Relaxed surfaces of HgCaPoTe (Pmmm)

Miller indices refer to the conventional cell with roughly a = 6.3 Å, b = 6.3 Å, c = 6.3 Å. A slab's termination, or an adsorbate's site, needn't be the most stable one. Unless it was free, the lattice is the bulk crystal's, which may come from another functional.

A (001) slab (4 Ca, 4 Hg, 4 Po and 4 Te atoms), relaxed in r2SCAN+rVV10 with the first 8 atoms held:
16
Lattice="6.2788 0 0 0 6.271 0 0 0 24.5623" pbc="T T F"
Po 0 0 10.691
Ca 3.139 0 10.691
Ca 0 3.135 10.691
Te 3.139 3.135 10.691
Hg 0 0 13.872
Po 3.139 0 13.872
Te 0 3.135 13.872
Hg 3.139 3.135 13.872
Po 3.139 0 7.299
Te 0 3.135 7.424
Hg 0 0 7.598
Hg 3.139 3.135 7.706
Ca 0 3.135 16.942
Ca 3.139 0 17.047
Te 3.139 3.135 17.038
Po 0 0 17.347

A (100) slab (4 Ca, 4 Hg, 4 Po and 4 Te atoms), relaxed in r2SCAN+rVV10 with the first 8 atoms held:
16
Lattice="6.271 0 0 0 6.3615 0 0 0 24.4381" pbc="T T F"
Po 0 0 10.649
Hg 3.135 0 10.649
Ca 0 3.181 10.649
Te 3.135 3.181 10.649
Hg 0 0 13.789
Te 3.135 0 13.789
Po 0 3.181 13.789
Ca 3.135 3.181 13.789
Po 0 3.181 7.272
Hg 0 0 7.611
Te 3.135 0 7.558
Ca 3.135 3.181 7.591
Hg 3.135 0 16.723
Ca 0 3.181 16.939
Po 0 0 16.951
Te 3.135 3.181 17.05

A (010) slab (4 Ca, 4 Hg, 4 Po and 4 Te atoms), relaxed in r2SCAN+rVV10 with the first 8 atoms held:
16
Lattice="6.2788 0 0 0 6.3615 0 0 0 24.4264" pbc="T T F"
Te 0 0 10.645
Hg 3.139 0 10.645
Ca 0 3.181 10.645
Te 3.139 3.181 10.645
Hg 0 0 13.781
Po 3.139 0 13.781
Po 0 3.181 13.781
Ca 3.139 3.181 13.781
Po 0 3.181 7.264
Po 3.139 0 7.513
Ca 3.139 3.181 7.601
Hg 0 0 7.702
Hg 3.139 0 16.81
Te 0 0 16.909
Ca 0 3.181 16.941
Te 3.139 3.181 17.046

A (102) slab (8 Ca, 8 Hg, 8 Po and 8 Te atoms), relaxed in r2SCAN+rVV10 with the first 16 atoms held:
32
Lattice="6.271 0 0 0 14.0769 0 0 0 27.7885" pbc="T T F"
Ca 0 1.363 11.766
Te 3.135 1.363 11.766
Po 0 8.402 11.766
Hg 3.135 8.402 11.766
Po 0 4.164 13.185
Ca 3.135 4.164 13.185
Hg 0 11.202 13.185
Te 3.135 11.202 13.185
Ca 0 6.964 14.604
Te 3.135 6.964 14.604
Po 0 14.003 14.604
Hg 3.135 14.003 14.604
Hg 0 2.726 16.022
Te 3.135 2.726 16.022
Po 0 9.765 16.022
Ca 3.135 9.765 16.022
Te 3.135 0.621 7.691
Hg 0 0.451 8.376
Po 0 3.364 8.761
Hg 3.135 3.023 9.078
Te 3.135 5.582 10.231
Po 0 12.315 10.262
Ca 3.135 12.805 10.291
Hg 0 5.71 10.556
Hg 3.135 5.346 17.317
Po 0 5.466 17.362
Ca 0 12.611 17.447
Te 3.135 12.571 17.455
Ca 3.135 1.378 18.793
Po 0 0.975 19.425
Ca 0 3.97 20.048
Te 3.135 4.332 20.115
